Relaxed point defects in ZnHfN2 (P3m1)

Each is one defect in a periodic cell, named by the atoms that it adds and removes. Nearby atoms may have rearranged, and its site needn't be the most stable one. Unless it was free, the lattice is the bulk crystal's, which may come from another functional.

Zn in place of one N atom (Hf18N35Zn19, charge -2, atomic moments summing to 0.7 μB), loosely relaxed in r2SCAN:
72
Lattice="9.7379 0 0 4.869 8.4333 0 0 0 10.5616" pbc="T T T"
Zn 4.869 2.809 0.036
Zn 8.113 2.821 0.026
Zn 11.364 3.131 0.001
Zn 6.497 5.623 0.022
Zn 9.769 5.642 0.005
Zn 12.976 5.635 0.007
Zn 8.387 8.281 0
Zn 11.367 8.427 0.007
Zn 1.628 0.945 0.481
N 6.499 3.759 1.049
N 4.983 0.935 1.065
N 8.01 0.949 1.063
N 3.293 3.856 1.062
N 9.7 3.863 1.052
N 4.817 6.471 1.059
N 8.19 6.476 1.052
N 11.374 6.574 1.054
Hf 3.236 1.871 2.307
Hf 9.732 1.872 2.291
Hf 6.486 7.495 2.29
Hf 6.488 1.865 2.408
Hf 4.86 4.688 2.403
Hf 8.114 4.686 2.399
Hf 11.354 4.681 2.415
Hf 9.728 7.495 2.412
Hf 12.975 7.491 2.411
N 3.251 0.001 3.34
N 9.736 0.003 3.33
N 11.362 2.821 3.342
N 4.87 2.816 3.359
N 8.119 2.812 3.363
N 6.491 5.632 3.36
N 9.748 5.633 3.386
N 12.974 5.635 3.39
N 11.363 8.423 3.392
Zn 6.494 0.001 5.303
Zn 1.626 2.803 5.266
Zn 4.866 2.802 5.278
Zn 8.12 2.802 5.277
Zn 3.256 5.613 5.302
Zn 6.494 5.618 5.275
Zn 9.732 5.61 5.297
Zn 4.873 8.432 5.255
Zn 8.111 8.432 5.265
N 1.626 0.942 6.333
N 4.874 0.948 6.329
N 8.115 0.947 6.327
N 3.262 3.745 6.329
N 6.497 3.749 6.341
N 9.732 3.744 6.326
N 4.88 6.554 6.324
N 8.114 6.555 6.322
N 11.365 6.559 6.313
Hf 11.345 4.679 7.647
Hf 9.727 7.481 7.645
Hf 3.23 1.859 7.685
Hf 6.478 1.863 7.661
Hf 9.723 1.862 7.669
Hf 4.853 4.669 7.66
Hf 8.099 4.67 7.661
Hf 6.474 7.481 7.664
Hf 12.966 7.483 7.65
N 4.868 2.806 8.647
N 8.11 2.808 8.641
N 11.353 2.839 8.598
N 3.244 5.616 8.62
N 6.489 5.617 8.637
N 9.731 5.616 8.619
N 8.137 8.408 8.593
N 11.356 8.43 8.622
N 14.575 8.409 8.592
Zn 14.342 8.284 10.56

Hf in place of one N atom (Hf19N35Zn18, charge +1), loosely relaxed in r2SCAN:
72
Lattice="9.7379 0 0 4.869 8.4333 0 0 0 10.5616" pbc="T T T"
Zn 4.903 2.831 0.015
Zn 8.077 2.827 0.013
Zn 6.492 5.58 0.008
Zn 9.774 5.636 0.047
Zn 12.97 5.639 0.045
Zn 11.36 8.411 0.044
Zn 11.36 3.24 0.161
Zn 8.481 8.216 0.166
Zn 14.246 8.228 0.166
N 8.011 0.945 1.089
N 4.975 0.951 1.082
N 3.292 3.846 1.096
N 6.498 3.754 1.064
N 9.697 3.846 1.1
N 4.837 6.462 1.079
N 8.181 6.463 1.089
N 11.368 6.571 1.136
Hf 3.266 1.886 2.294
Hf 9.704 1.889 2.301
Hf 6.49 7.461 2.296
Hf 6.486 1.868 2.414
Hf 4.86 4.686 2.421
Hf 8.117 4.685 2.412
Hf 11.355 4.702 2.505
Hf 9.75 7.477 2.513
Hf 12.951 7.48 2.497
N 0.045 0.023 3.289
N 3.207 0.029 3.299
N 1.626 2.764 3.299
N 6.494 0.002 3.445
N 4.843 2.794 3.353
N 8.139 2.791 3.355
N 12.984 5.625 3.445
N 6.488 5.652 3.356
N 9.736 5.623 3.451
Zn 1.62 2.799 5.221
Zn 4.87 8.431 5.214
Zn 8.109 8.432 5.223
Zn 4.909 2.833 5.266
Zn 8.076 2.83 5.267
Zn 6.49 5.574 5.266
Zn 9.743 5.626 5.361
Zn 12.965 5.631 5.356
Zn 11.361 8.412 5.356
N 1.625 0.941 6.286
N 4.873 0.933 6.332
N 8.116 0.933 6.324
N 3.248 3.749 6.329
N 9.747 3.746 6.335
N 6.495 3.752 6.328
N 4.859 6.57 6.323
N 8.117 6.569 6.332
N 11.356 6.559 6.411
Hf 3.307 1.907 7.496
Hf 9.666 1.898 7.501
Hf 6.482 7.42 7.497
Hf 6.487 1.869 7.703
Hf 4.861 4.678 7.698
Hf 8.106 4.677 7.699
Hf 11.351 4.667 7.707
Hf 9.72 7.498 7.709
Hf 12.993 7.495 7.713
N 4.858 2.807 8.637
N 8.124 2.806 8.637
N 6.49 5.635 8.632
N 0.037 0.024 8.712
N 3.195 0.027 8.705
N 6.487 0.011 8.663
N 1.624 2.755 8.704
N 3.251 5.614 8.663
N 9.733 5.617 8.662
Hf 1.629 0.942 9.778

Hf in place of one N atom (Hf19N35Zn18, charge +3), loosely relaxed in r2SCAN:
72
Lattice="9.7379 0 0 4.869 8.4333 0 0 0 10.5616" pbc="T T T"
Zn 4.827 2.831 0.005
Zn 9.78 5.59 0.027
N 8.135 0.934 1.045
N 1.654 0.952 0.972
N 3.241 3.76 1.045
N 4.865 6.544 0.955
N 8.204 6.519 1.026
N 4.877 0.932 1.071
N 9.749 3.724 1.067
N 6.503 3.753 1.073
N 11.38 6.579 1.082
Hf 6.538 7.458 1.894
Hf 12.954 7.458 2.25
Hf 6.443 1.896 2.338
Hf 9.747 1.921 2.261
Hf 3.212 1.861 2.408
Hf 4.859 4.701 2.41
Hf 8.102 4.707 2.436
Hf 11.366 4.677 2.384
Hf 9.709 7.482 2.414
N 4.857 2.819 3.344
N 11.337 2.788 3.337
N 12.996 5.66 3.333
N 6.526 0.031 3.381
N 8.095 2.78 3.392
N 9.738 5.627 3.363
N 6.46 5.79 3.376
N 7.949 8.384 3.386
Zn 8.4 0.806 4.41
Hf 5.78 7.924 4.733
Zn 1.635 2.809 5.271
Zn 4.876 2.81 5.279
Zn 8.113 3.066 5.338
Zn 6.66 5.421 5.288
Zn 3.263 5.618 5.267
Zn 9.789 5.601 5.3
Zn 11.156 8.317 5.325
Zn 8.4 8.393 5.286
N 1.661 0.861 6.191
N 4.968 6.597 6.18
N 4.881 0.958 6.339
N 7.995 1.015 6.346
N 6.49 3.75 6.345
N 3.268 3.753 6.299
N 9.767 3.757 6.318
N 8.172 6.541 6.346
N 11.384 6.547 6.316
Hf 3.263 1.869 7.63
Hf 9.725 1.851 7.577
Hf 4.87 4.649 7.632
Hf 12.981 7.506 7.582
Hf 6.504 1.858 7.693
Hf 8.149 4.678 7.728
Hf 11.388 4.658 7.651
Hf 6.511 7.473 7.707
Hf 9.748 7.455 7.723
N 3.262 0.002 8.61
N 1.622 2.777 8.573
N 4.847 2.821 8.632
N 8.153 2.789 8.632
N 3.276 5.644 8.572
N 6.497 5.609 8.608
N 4.878 8.432 8.558
N 11.398 8.414 8.632
N 9.778 5.602 8.664
Zn 3.385 0.098 10.503
Zn 9.647 0.056 10.463
Zn 1.673 2.817 10.503
Zn 6.456 5.44 10.498
Zn 3.269 5.571 10.499
Zn 8.122 2.822 10.555
Zn 11.353 8.428 10.554

Hf in place of one N atom (Hf19N35Zn18, charge +5), loosely relaxed in r2SCAN:
72
Lattice="9.7379 0 0 4.869 8.4333 0 0 0 10.5616" pbc="T T T"
Zn 4.888 2.82 0.004
Zn 8.085 2.818 0.005
Zn 11.356 3.457 0.027
Zn 6.482 5.596 0.002
Zn 8.698 8.098 0.014
Zn 14.068 8.126 0.047
Zn 9.763 5.633 0.068
Zn 12.961 5.638 0.063
Zn 11.366 8.411 0.064
N 4.899 0.944 1.061
N 8.072 0.947 1.06
N 3.263 3.782 1.063
N 6.493 3.754 1.066
N 9.714 3.781 1.084
N 4.854 6.524 1.063
N 8.124 6.532 1.084
N 11.361 6.565 1.142
Hf 3.29 1.902 2.403
Hf 6.486 1.879 2.388
Hf 9.679 1.903 2.401
Hf 4.865 4.68 2.383
Hf 8.102 4.677 2.373
Hf 6.485 7.43 2.403
Hf 11.347 4.705 2.529
Hf 9.745 7.477 2.528
Hf 12.944 7.476 2.527
N 0.026 0.02 3.312
N 3.205 0.024 3.313
N 1.619 2.77 3.315
N 6.485 0.022 3.433
N 4.852 2.802 3.361
N 8.114 2.798 3.363
N 3.258 5.611 3.433
N 6.477 5.63 3.362
N 9.712 5.611 3.434
Zn 0.002 0.001 5.228
Zn 3.243 0.003 5.23
Zn 1.625 2.805 5.234
Zn 6.503 0.026 5.345
Zn 4.954 2.854 5.272
Zn 8.04 2.855 5.274
Zn 6.496 5.53 5.27
Zn 3.275 5.614 5.345
Zn 9.715 5.604 5.346
N 1.631 0.942 6.294
N 6.498 3.751 6.349
N 4.87 0.925 6.356
N 8.13 0.923 6.357
N 9.762 3.75 6.357
N 3.232 3.755 6.357
N 4.864 6.581 6.354
N 8.126 6.579 6.353
N 11.368 6.562 6.432
Hf 3.336 1.922 7.434
Hf 9.65 1.914 7.439
Hf 6.487 7.395 7.434
Hf 6.489 1.88 7.733
Hf 4.871 4.675 7.733
Hf 8.105 4.676 7.739
Hf 11.357 4.709 7.675
Hf 9.765 7.475 7.668
Hf 12.947 7.473 7.68
N 4.846 2.797 8.631
N 8.145 2.796 8.632
N 6.494 5.653 8.628
N 3.148 0.062 8.745
N 9.752 5.63 8.683
N 12.975 5.626 8.675
N 11.359 8.425 8.675
N 0.111 0.062 8.754
N 1.629 2.684 8.751
Hf 1.632 0.931 9.749

Hf in place of one N atom (Hf19N35Zn18, charge +7), loosely relaxed in r2SCAN:
72
Lattice="9.7379 0 0 4.869 8.4333 0 0 0 10.5616" pbc="T T T"
Zn 9.767 5.641 0.027
Zn 12.969 5.637 0.029
Zn 11.365 8.407 0.029
N 4.864 0.961 1.046
N 8.135 0.961 1.049
N 3.261 3.735 1.047
N 6.501 3.756 1.048
N 9.741 3.733 1.059
N 4.898 6.565 1.053
N 8.099 6.574 1.06
N 11.37 6.567 1.106
Hf 6.483 1.869 2.344
Hf 4.859 4.675 2.338
Hf 8.109 4.676 2.324
Hf 3.355 1.935 2.474
Hf 9.618 1.931 2.471
Hf 11.35 4.697 2.507
Hf 6.484 7.362 2.464
Hf 9.747 7.477 2.507
Hf 12.951 7.477 2.51
N 0.038 0.022 3.289
N 3.202 0.026 3.287
N 1.623 2.759 3.289
N 6.488 0.032 3.392
N 4.889 2.822 3.374
N 8.092 2.828 3.37
N 3.27 5.604 3.391
N 6.494 5.594 3.369
N 9.713 5.607 3.391
Zn 0.013 0.007 5.216
Zn 3.233 0.008 5.217
Zn 1.624 2.795 5.217
Zn 6.495 0.049 5.311
Zn 4.959 2.866 5.288
Zn 8.024 2.862 5.285
Zn 6.495 5.518 5.283
Zn 3.296 5.601 5.308
Zn 9.691 5.596 5.309
N 1.626 0.943 6.276
N 4.865 0.924 6.334
N 8.127 0.924 6.329
N 9.758 3.75 6.331
N 3.229 3.755 6.333
N 6.494 3.753 6.347
N 4.86 6.583 6.328
N 8.124 6.581 6.328
N 11.363 6.566 6.401
Hf 3.331 1.922 7.416
Hf 9.646 1.918 7.415
Hf 6.485 7.395 7.416
Hf 11.355 4.714 7.612
Hf 9.765 7.472 7.615
Hf 12.94 7.468 7.617
Hf 6.486 1.88 7.722
Hf 4.873 4.675 7.725
Hf 8.101 4.677 7.728
N 4.839 2.795 8.613
N 8.146 2.794 8.612
N 6.492 5.659 8.612
N 0.132 0.076 8.745
N 3.104 0.085 8.74
N 1.625 2.653 8.742
N 9.758 5.634 8.656
N 12.964 5.631 8.654
N 11.357 8.417 8.653
Hf 1.616 0.936 9.761
Zn 4.898 2.821 10.532
Zn 8.096 2.816 10.533
Zn 11.371 3.553 10.489
Zn 6.493 5.601 10.532
Zn 8.76 8.077 10.492
Zn 13.972 8.068 10.505

Hf in place of one N atom (Hf19N35Zn18, charge -1), loosely relaxed in r2SCAN:
72
Lattice="9.7379 0 0 4.869 8.4333 0 0 0 10.5616" pbc="T T T"
Zn 9.775 5.641 -0.001
Zn 11.362 8.421 -0.001
Zn 11.367 3.268 0.119
Zn 8.51 8.209 0.127
Zn 14.187 8.198 0.117
N 4.987 0.951 1.067
N 8.007 0.954 1.074
N 6.498 3.755 1.059
N 3.302 3.858 1.076
N 9.689 3.859 1.088
N 4.837 6.459 1.062
N 8.184 6.455 1.077
N 11.372 6.574 1.111
Hf 3.247 1.877 2.233
Hf 9.719 1.885 2.248
Hf 6.489 7.477 2.24
Hf 6.487 1.878 2.406
Hf 4.867 4.685 2.409
Hf 8.112 4.686 2.402
Hf 11.355 4.702 2.472
Hf 9.749 7.478 2.483
Hf 12.954 7.484 2.481
N 0.039 0.021 3.264
N 3.214 0.025 3.267
N 1.628 2.774 3.268
N 4.833 2.793 3.333
N 8.146 2.789 3.339
N 6.487 5.663 3.34
N 6.493 0.002 3.421
N 9.74 5.625 3.425
N 12.984 5.628 3.421
Zn 1.634 2.824 5.206
Zn 8.136 8.428 5.206
Zn 14.591 8.419 5.201
Zn 4.871 2.809 5.27
Zn 8.113 2.813 5.269
Zn 6.495 5.616 5.269
Zn 9.761 5.635 5.355
Zn 12.965 5.63 5.351
Zn 11.362 8.406 5.35
N 1.628 0.943 6.184
N 4.865 0.935 6.306
N 8.12 0.936 6.298
N 3.246 3.739 6.304
N 9.75 3.742 6.299
N 6.502 3.756 6.301
N 4.87 6.565 6.298
N 8.118 6.572 6.294
N 11.368 6.564 6.352
Hf 9.748 1.855 7.523
Hf 6.484 7.518 7.521
Hf 3.216 1.855 7.554
Hf 6.486 1.869 7.661
Hf 4.864 4.675 7.658
Hf 8.094 4.672 7.664
Hf 11.344 4.65 7.687
Hf 9.699 7.502 7.682
Hf 12.996 7.5 7.675
N 6.492 0.031 8.632
N 4.866 2.81 8.62
N 8.123 2.808 8.621
N 3.27 5.608 8.625
N 6.492 5.637 8.613
N 9.719 5.61 8.621
N 11.356 2.84 8.745
N 8.148 8.414 8.746
N 14.571 8.419 8.744
Hf 1.607 0.922 9.773
Zn 4.91 2.831 10.547
Zn 8.076 2.832 10.548
Zn 6.496 5.575 10.54
Zn 12.972 5.638 10.56

Hf in place of one N atom (Hf19N35Zn18, charge -3), loosely relaxed in r2SCAN:
72
Lattice="9.7379 0 0 4.869 8.4333 0 0 0 10.5616" pbc="T T T"
Zn 14.256 8.202 0.119
Zn 11.356 3.256 0.16
Zn 8.494 8.197 0.156
N 8.011 0.945 1.076
N 5.002 0.951 1.074
N 6.498 3.759 1.059
N 3.31 3.859 1.086
N 9.67 3.876 1.076
N 4.801 6.442 1.084
N 8.215 6.43 1.079
N 11.373 6.573 1.11
Hf 3.218 1.856 2.18
Hf 9.718 1.873 2.23
Hf 6.49 7.481 2.201
Hf 6.475 1.87 2.416
Hf 4.864 4.673 2.42
Hf 8.104 4.68 2.408
Hf 11.355 4.685 2.49
Hf 9.743 7.472 2.479
Hf 12.967 7.477 2.467
N 0.037 0.019 3.263
N 3.208 0.015 3.266
N 1.62 2.773 3.284
N 4.836 2.787 3.336
N 8.136 2.789 3.344
N 6.485 5.656 3.342
N 9.743 5.622 3.426
N 12.975 5.624 3.426
N 11.362 8.422 3.416
Zn 11.333 2.824 5.22
Zn 4.867 8.424 5.207
Zn 8.103 8.405 5.209
Zn 4.873 2.813 5.266
Zn 8.116 2.794 5.277
Zn 6.482 5.644 5.276
Zn 11.359 8.4 5.347
Zn 9.756 5.635 5.354
Zn 12.958 5.64 5.354
N 1.61 0.932 6.197
N 4.866 0.933 6.287
N 8.107 0.931 6.271
N 3.242 3.748 6.291
N 6.49 3.754 6.282
N 9.736 3.756 6.3
N 4.857 6.564 6.278
N 8.12 6.564 6.293
N 11.357 6.556 6.329
Hf 3.199 1.847 7.522
Hf 9.756 1.847 7.591
Hf 8.098 4.671 7.628
Hf 6.479 7.52 7.61
Hf 13.026 7.523 7.646
Hf 6.478 1.86 7.661
Hf 11.35 4.646 7.68
Hf 4.855 4.676 7.657
Hf 9.692 7.511 7.666
N 6.487 0.029 8.633
N 4.877 2.823 8.619
N 8.101 2.829 8.617
N 3.261 5.611 8.629
N 6.496 5.606 8.608
N 9.723 5.619 8.617
N 14.553 8.432 8.728
N 3.327 0.037 8.763
N 1.665 2.853 8.77
Hf 1.663 0.956 9.795
Zn 4.93 2.845 10.541
Zn 8.104 2.832 10.542
Zn 6.502 5.633 10.533
Zn 9.797 5.635 10.548
Zn 12.963 5.626 10.557
Zn 11.37 8.43 10.557

Hf in place of one N atom (Hf19N35Zn18, charge +2, atomic moments summing to 0.7 μB), loosely relaxed in r2SCAN:
72
Lattice="9.7379 0 0 4.869 8.4333 0 0 0 10.5616" pbc="T T T"
Zn 4.902 2.827 0.009
Zn 8.085 2.831 0.009
Zn 6.498 5.586 0.009
Zn 12.96 5.62 0.049
Zn 11.348 8.417 0.049
Zn 9.787 5.645 0.057
Zn 14.125 8.147 0.077
Zn 11.351 3.234 0.17
Zn 8.488 8.198 0.16
N 4.966 0.949 1.074
N 8.051 0.953 1.068
N 3.297 3.841 1.088
N 6.499 3.753 1.064
N 9.699 3.861 1.109
N 4.852 6.489 1.073
N 8.185 6.464 1.099
N 11.383 6.579 1.142
Hf 3.255 1.881 2.294
Hf 9.706 1.906 2.314
Hf 6.501 7.449 2.322
Hf 6.483 1.876 2.401
Hf 4.864 4.678 2.405
Hf 8.122 4.688 2.402
Hf 11.358 4.708 2.507
Hf 9.758 7.478 2.513
Hf 12.961 7.485 2.508
N 0.054 0.032 3.28
N 3.219 0.026 3.302
N 1.631 2.776 3.305
N 4.842 2.792 3.349
N 6.502 0.013 3.438
N 8.137 2.791 3.354
N 3.261 5.628 3.44
N 6.488 5.646 3.359
N 9.74 5.626 3.452
Zn 11.356 2.806 5.226
Zn 4.874 8.432 5.206
Zn 8.113 8.426 5.225
Zn 4.92 2.838 5.265
Zn 8.062 2.834 5.267
Zn 6.487 5.562 5.269
Zn 9.743 5.627 5.365
Zn 12.98 5.621 5.356
Zn 11.36 8.432 5.354
N 1.622 0.937 6.283
N 8.125 0.933 6.331
N 6.493 3.751 6.332
N 4.865 6.578 6.33
N 8.119 6.572 6.348
N 4.862 0.931 6.351
N 3.239 3.746 6.352
N 9.75 3.747 6.352
N 11.36 6.563 6.412
Hf 3.305 1.908 7.487
Hf 9.665 1.903 7.481
Hf 6.484 7.421 7.482
Hf 6.486 1.874 7.712
Hf 4.866 4.679 7.708
Hf 8.104 4.681 7.705
Hf 11.35 4.682 7.719
Hf 9.736 7.49 7.717
Hf 12.961 7.48 7.685
N 4.856 2.807 8.631
N 8.132 2.805 8.63
N 6.492 5.645 8.629
N 0.026 0.021 8.701
N 3.191 0.039 8.722
N 6.494 0.01 8.666
N 1.626 2.743 8.72
N 3.252 5.622 8.665
N 9.731 5.62 8.672
Hf 1.598 0.92 9.783

Hf in place of one N atom (Hf19N35Zn18, charge +4, atomic moments summing to 0.7 μB), loosely relaxed in r2SCAN:
72
Lattice="9.7379 0 0 4.869 8.4333 0 0 0 10.5616" pbc="T T T"
Zn 4.822 2.834 -0.001
Zn 9.752 5.611 0.023
N 8.131 0.935 1.034
N 1.618 0.951 1.006
N 8.174 6.541 1.032
N 4.854 6.574 0.995
N 4.867 0.937 1.076
N 3.232 3.764 1.051
N 6.493 3.76 1.077
N 9.725 3.751 1.068
N 11.35 6.586 1.074
Hf 6.571 7.442 1.95
Hf 9.743 1.972 2.185
Hf 12.9 7.435 2.187
Hf 6.43 1.903 2.326
Hf 3.204 1.876 2.418
Hf 4.841 4.703 2.417
Hf 11.352 4.681 2.405
Hf 9.707 7.496 2.432
Hf 8.088 4.701 2.457
N 4.851 2.822 3.345
N 11.317 2.793 3.333
N 12.979 5.671 3.328
N 6.529 0.032 3.377
N 8.11 2.771 3.378
N 9.724 5.635 3.367
N 6.45 5.79 3.383
N 7.935 8.392 3.395
Zn 8.392 0.786 4.331
Hf 5.769 7.933 4.808
Zn 1.644 2.824 5.27
Zn 4.881 2.809 5.28
Zn 8.139 3.046 5.33
Zn 6.668 5.41 5.294
Zn 3.251 5.608 5.264
Zn 9.787 5.601 5.308
Zn 11.172 8.302 5.324
Zn 8.409 8.395 5.293
N 1.672 0.848 6.197
N 4.986 6.592 6.189
N 4.898 0.954 6.333
N 8.053 0.988 6.302
N 3.277 3.747 6.299
N 6.507 3.737 6.338
N 9.78 3.753 6.317
N 8.165 6.545 6.347
N 11.393 6.539 6.316
Hf 9.735 1.843 7.583
Hf 3.278 1.868 7.637
Hf 4.882 4.642 7.634
Hf 12.998 7.498 7.585
Hf 6.514 1.852 7.66
Hf 8.16 4.668 7.722
Hf 11.394 4.655 7.654
Hf 9.763 7.45 7.721
Hf 6.534 7.462 7.754
N 3.28 0.002 8.624
N 1.637 2.771 8.576
N 4.872 2.808 8.629
N 8.16 2.778 8.618
N 3.291 5.636 8.575
N 6.507 5.593 8.623
N 4.887 8.427 8.563
N 11.412 8.415 8.615
N 9.785 5.598 8.665
Zn 6.462 0.023 10.527
Zn 9.656 0.046 10.463
Zn 3.368 0.113 10.516
Zn 1.689 2.828 10.495
Zn 8.082 2.831 10.531
Zn 6.441 5.452 10.511
Zn 3.272 5.556 10.493

Hf in place of one N atom (Hf19N35Zn18, charge +6, atomic moments summing to 0.5 μB), loosely relaxed in r2SCAN:
72
Lattice="9.7379 0 0 4.869 8.4333 0 0 0 10.5616" pbc="T T T"
Zn 4.891 2.82 0
Zn 9.762 5.637 0.065
Zn 12.97 5.635 0.061
Zn 11.364 8.411 0.062
N 4.88 0.95 1.063
N 8.109 0.951 1.063
N 3.26 3.754 1.065
N 6.497 3.753 1.069
N 9.731 3.751 1.082
N 4.878 6.548 1.068
N 8.113 6.554 1.083
N 11.367 6.564 1.134
Hf 3.32 1.915 2.45
Hf 6.483 1.872 2.373
Hf 9.648 1.915 2.45
Hf 4.862 4.677 2.368
Hf 8.106 4.677 2.356
Hf 6.483 7.393 2.449
Hf 11.348 4.698 2.528
Hf 9.746 7.476 2.527
Hf 12.95 7.476 2.528
N 0.032 0.019 3.314
N 3.204 0.023 3.314
N 1.621 2.763 3.316
N 6.487 0.027 3.423
N 4.868 2.809 3.375
N 8.104 2.809 3.374
N 3.266 5.605 3.423
N 6.486 5.611 3.374
N 9.712 5.607 3.424
Zn 0.006 0.003 5.235
Zn 3.238 0.004 5.237
Zn 1.624 2.8 5.238
Zn 6.498 0.039 5.338
Zn 4.955 2.859 5.289
Zn 8.033 2.861 5.288
Zn 6.496 5.525 5.287
Zn 3.286 5.606 5.337
Zn 9.702 5.601 5.338
N 1.627 0.942 6.298
N 4.865 0.924 6.358
N 8.129 0.923 6.355
N 3.231 3.754 6.358
N 6.495 3.751 6.358
N 9.759 3.751 6.356
N 4.861 6.582 6.353
N 8.125 6.58 6.353
N 11.365 6.565 6.426
Hf 3.33 1.921 7.442
Hf 9.647 1.917 7.44
Hf 6.486 7.397 7.439
Hf 6.486 1.879 7.741
Hf 4.872 4.676 7.742
Hf 8.103 4.677 7.747
Hf 11.356 4.716 7.65
Hf 9.767 7.473 7.651
Hf 12.94 7.469 7.655
N 4.842 2.797 8.633
N 8.144 2.796 8.632
N 6.492 5.657 8.632
N 9.755 5.633 8.684
N 12.968 5.629 8.679
N 11.358 8.418 8.678
N 0.12 0.07 8.762
N 3.125 0.074 8.756
N 1.626 2.674 8.757
Hf 1.623 0.939 9.771
Zn 11.365 3.534 10.53
Zn 8.742 8.079 10.532
Zn 13.994 8.08 10.544
Zn 8.092 2.816 10.56
Zn 6.488 5.597 10.56

Hf in place of one N atom (Hf19N35Zn18, charge -2, atomic moments summing to 0.7 μB), loosely relaxed in r2SCAN:
72
Lattice="9.7379 0 0 4.869 8.4333 0 0 0 10.5616" pbc="T T T"
Zn 11.362 3.262 0.146
Zn 8.499 8.201 0.143
Zn 14.224 8.206 0.123
N 4.993 0.952 1.07
N 8.005 0.95 1.075
N 6.497 3.76 1.057
N 3.307 3.859 1.082
N 9.679 3.867 1.081
N 4.813 6.45 1.072
N 8.204 6.439 1.077
N 11.372 6.573 1.114
Hf 3.24 1.872 2.211
Hf 9.716 1.884 2.24
Hf 6.49 7.474 2.215
Hf 6.483 1.873 2.41
Hf 4.865 4.684 2.412
Hf 8.11 4.686 2.405
Hf 11.354 4.692 2.48
Hf 9.742 7.476 2.481
Hf 12.963 7.483 2.473
N 0.042 0.022 3.258
N 3.208 0.022 3.264
N 1.625 2.771 3.274
N 4.838 2.793 3.333
N 8.138 2.792 3.341
N 6.487 5.657 3.34
N 9.743 5.624 3.426
N 12.977 5.627 3.422
N 11.361 8.427 3.417
Zn 11.35 2.822 5.212
Zn 4.865 8.419 5.201
Zn 8.115 8.41 5.206
Zn 4.873 2.811 5.267
Zn 8.114 2.802 5.273
Zn 6.489 5.629 5.273
Zn 11.36 8.4 5.348
Zn 9.759 5.633 5.356
Zn 12.96 5.635 5.352
N 1.619 0.935 6.188
N 4.864 0.932 6.293
N 8.115 0.932 6.281
N 3.244 3.743 6.296
N 9.744 3.746 6.3
N 6.496 3.753 6.293
N 4.865 6.564 6.286
N 8.12 6.568 6.295
N 11.362 6.557 6.342
Hf 3.207 1.848 7.533
Hf 9.754 1.847 7.557
Hf 8.098 4.673 7.645
Hf 6.48 7.52 7.58
Hf 6.483 1.86 7.659
Hf 11.348 4.646 7.686
Hf 4.858 4.677 7.654
Hf 9.694 7.51 7.674
Hf 13.014 7.514 7.659
N 6.49 0.027 8.633
N 4.871 2.817 8.616
N 8.111 2.819 8.618
N 3.263 5.61 8.626
N 6.493 5.616 8.61
N 9.722 5.614 8.618
N 14.556 8.429 8.736
N 3.306 0.016 8.755
N 1.641 2.842 8.764
Hf 1.633 0.94 9.807
Zn 4.925 2.839 10.54
Zn 8.089 2.835 10.544
Zn 6.498 5.612 10.537
Zn 9.79 5.638 10.554
Zn 12.966 5.632 10.557
Zn 11.364 8.427 10.559

Hf in place of one N atom (Hf19N35Zn18, charge -4, atomic moments summing to 2.1 μB), loosely relaxed in r2SCAN:
72
Lattice="9.7379 0 0 4.869 8.4333 0 0 0 10.5616" pbc="T T T"
Zn 11.359 3.236 0.147
Zn 8.49 8.232 0.149
Zn 14.221 8.207 0.147
N 5.013 0.933 1.078
N 7.985 0.95 1.076
N 6.497 3.757 1.06
N 3.301 3.873 1.083
N 9.676 3.882 1.081
N 4.807 6.435 1.073
N 8.198 6.444 1.078
N 11.372 6.571 1.087
Hf 3.186 1.844 2.168
Hf 9.776 1.843 2.174
Hf 6.489 7.543 2.17
Hf 6.483 1.876 2.43
Hf 4.871 4.681 2.426
Hf 8.107 4.68 2.427
Hf 11.355 4.683 2.471
Hf 9.736 7.487 2.47
Hf 12.965 7.482 2.468
N 0.002 -0.001 3.279
N 3.244 0.003 3.285
N 1.622 2.807 3.288
N 4.846 2.797 3.34
N 8.14 2.791 3.344
N 6.487 5.655 3.347
N 9.745 5.627 3.422
N 12.975 5.629 3.423
N 11.363 8.421 3.422
Zn 11.368 2.831 5.214
Zn 8.133 8.431 5.21
Zn 14.599 8.425 5.206
Zn 4.861 2.806 5.266
Zn 8.128 2.802 5.268
Zn 6.494 5.635 5.269
Zn 12.962 5.638 5.347
Zn 11.364 8.403 5.345
Zn 9.769 5.642 5.35
N 1.625 0.944 6.18
N 4.882 0.938 6.29
N 8.112 0.936 6.288
N 3.252 3.756 6.289
N 6.5 3.757 6.304
N 9.745 3.756 6.295
N 4.864 6.562 6.288
N 8.125 6.569 6.292
N 11.367 6.562 6.324
Hf 3.197 1.845 7.593
Hf 9.768 1.84 7.577
Hf 6.482 7.536 7.576
Hf 6.483 1.864 7.653
Hf 11.351 4.623 7.668
Hf 4.862 4.676 7.652
Hf 8.103 4.673 7.655
Hf 9.68 7.517 7.662
Hf 13.012 7.509 7.655
N 6.49 0.026 8.626
N 4.885 2.821 8.624
N 8.105 2.821 8.621
N 3.265 5.61 8.623
N 6.494 5.609 8.616
N 9.731 5.619 8.614
N 11.361 2.865 8.754
N 8.169 8.405 8.752
N 14.543 8.402 8.751
Hf 1.613 0.926 9.791
Zn 6.496 5.623 10.549
Zn 4.887 2.816 10.557
Zn 8.1 2.825 10.555
Zn 9.781 5.648 10.553
Zn 12.961 5.632 10.556
Zn 11.37 8.418 10.556
